Relaxed crystal structures

Ba5Mg18Ge13 (P-62m), relaxed in r2SCAN:
{"group": "P-62m", "cell": {"a": 14.665, "c": 4.509}, "sites": [["Ba", "2c", "1/3", "2/3", 0], ["Ba", "3g", 0.1785, 0, 0.5], ["Mg", "3f", 0.5582, 0, 0], ["Mg", "3g", 0.7179, 0, 0.5], ["Mg", "6j", 0.1776, 0.8027, 0], ["Mg", "6k", 0.1219, 0.4834, 0.5], ["Ge", "1a", 0, 0, 0], ["Ge", "3f", 0.3706, 0, 0], ["Ge", "3f", 0.826, 0, 0], ["Ge", "6k", 0.1686, 0.6911, 0.5]]}

CaMgGe (Pnma), relaxed in r2SCAN:
{"group": "Pnma", "cell": {"a": 7.5, "b": 4.439, "c": 8.331}, "sites": [["Ca", "4c", 0.0197, 0.25, 0.6805], ["Mg", "4c", 0.1429, 0.25, 0.0634], ["Ge", "4c", 0.2692, 0.25, 0.3855]]}

BaMgGe (P4/nmm), relaxed in r2SCAN:
{"group": "P4/nmm", "origin": 2, "cell": {"a": 4.675, "c": 7.899}, "sites": [["Ba", "2c", 0.25, 0.25, 0.6621], ["Mg", "2a", 0.75, 0.25, 0], ["Ge", "2c", 0.25, 0.25, 0.205]]}

Li2MgGe (F-43m), relaxed in r2SCAN:
{"group": "F-43m", "cell": {"a": 6.402}, "sites": [["Ge", "4a", 0, 0, 0], ["Mg", "4c", 0.25, 0.25, 0.25], ["Li", "4d", 0.75, 0.75, 0.75], ["Li", "4b", 0.5, 0.5, 0.5]]}

ScMg17Ge9 (I-4m2), relaxed in r2SCAN:
{"group": "I-4m2", "cell": {"a": 13.519, "c": 6.376}, "sites": [["Sc", "2a", 0, 0, 0], ["Mg", "2b", 0, 0, 0.5], ["Mg", "8i", 0.3344, 0, -0.0033], ["Mg", "8i", 0.3323, 0, 0.497], ["Mg", "8g", 0.3332, 0.3332, 0], ["Mg", "8g", 0.1688, 0.1688, 0], ["Ge", "8i", 0.1651, 0, 0.2464], ["Ge", "2d", 0, 0.5, 0.75], ["Ge", "8h", 0.1665, 0.6665, 0.25]]}

Li2ScMg15Ge9 (F222), relaxed in r2SCAN:
{"group": "F222", "cell": {"a": 19.044, "b": 19.077, "c": 6.365}, "sites": [["Sc", "4a", 0, 0, 0], ["Mg", "4b", 0, 0, 0.5], ["Li", "8e", 0.1691, 0, 0], ["Mg", "8e", 0.3294, 0, 0], ["Mg", "8f", 0, 0.1687, 0], ["Mg", "8f", 0, 0.3342, 0], ["Mg", "16k", 0.1673, 0.1634, -0.0027], ["Mg", "16k", 0.1667, 0.1663, 0.5004], ["Ge", "16k", 0.0823, 0.0823, 0.2477], ["Ge", "4c", 0.25, 0.25, 0.25], ["Ge", "8i", 0.25, 0.5838, 0.25], ["Ge", "8j", 0.5836, 0.25, 0.25]]}

Li3Mg22ZrGe13 (R3), relaxed in r2SCAN:
{"group": "R3", "cell": {"a": 16.195, "c": 11.004}, "sites": [["Zr", "3a", 0, 0, -0.0064], ["Mg", "9b", 0.0788, 0.3051, -0.0009], ["Mg", "9b", 0.1505, 0.6135, -0.0009], ["Mg", "9b", 0.3077, 0.2325, 0], ["Mg", "9b", 0.5423, 0.1596, 0.0039], ["Mg", "3a", 0, 0, 0.4947], ["Mg", "9b", 0.0783, 0.309, 0.5016], ["Li", "9b", 0.1481, 0.6143, 0.4968], ["Mg", "9b", 0.3056, 0.229, 0.5], ["Mg", "9b", 0.5361, 0.1495, 0.502], ["Ge", "3a", 0, 0, 0.2391], ["Ge", "9b", 0.0766, 0.31, 0.2514], ["Ge", "9b", 0.1541, 0.6151, 0.2475], ["Ge", "9b", 0.3061, 0.2313, 0.2499], ["Ge", "9b", 0.5416, 0.1573, 0.2528]]}

Li3Mg22TiGe13 (R3), relaxed in r2SCAN:
{"group": "R3", "cell": {"a": 16.125, "c": 10.981}, "sites": [["Ti", "3a", 0, 0, -0.0039], ["Mg", "9b", 0.0789, 0.3046, -0.0011], ["Mg", "9b", 0.1508, 0.6131, -0.0014], ["Mg", "9b", 0.3069, 0.2317, 0.0001], ["Mg", "9b", 0.5428, 0.16, 0.0046], ["Mg", "3a", 0, 0, 0.4933], ["Mg", "9b", 0.0794, 0.3107, 0.5019], ["Li", "9b", 0.1505, 0.6149, 0.4989], ["Mg", "9b", 0.3052, 0.2288, 0.4999], ["Mg", "9b", 0.5371, 0.1509, 0.5008], ["Ge", "3a", 0, 0, 0.2339], ["Ge", "9b", 0.0762, 0.3103, 0.2516], ["Ge", "9b", 0.1537, 0.6144, 0.2474], ["Ge", "9b", 0.3061, 0.2314, 0.2496], ["Ge", "9b", 0.5459, 0.1637, 0.2547]]}
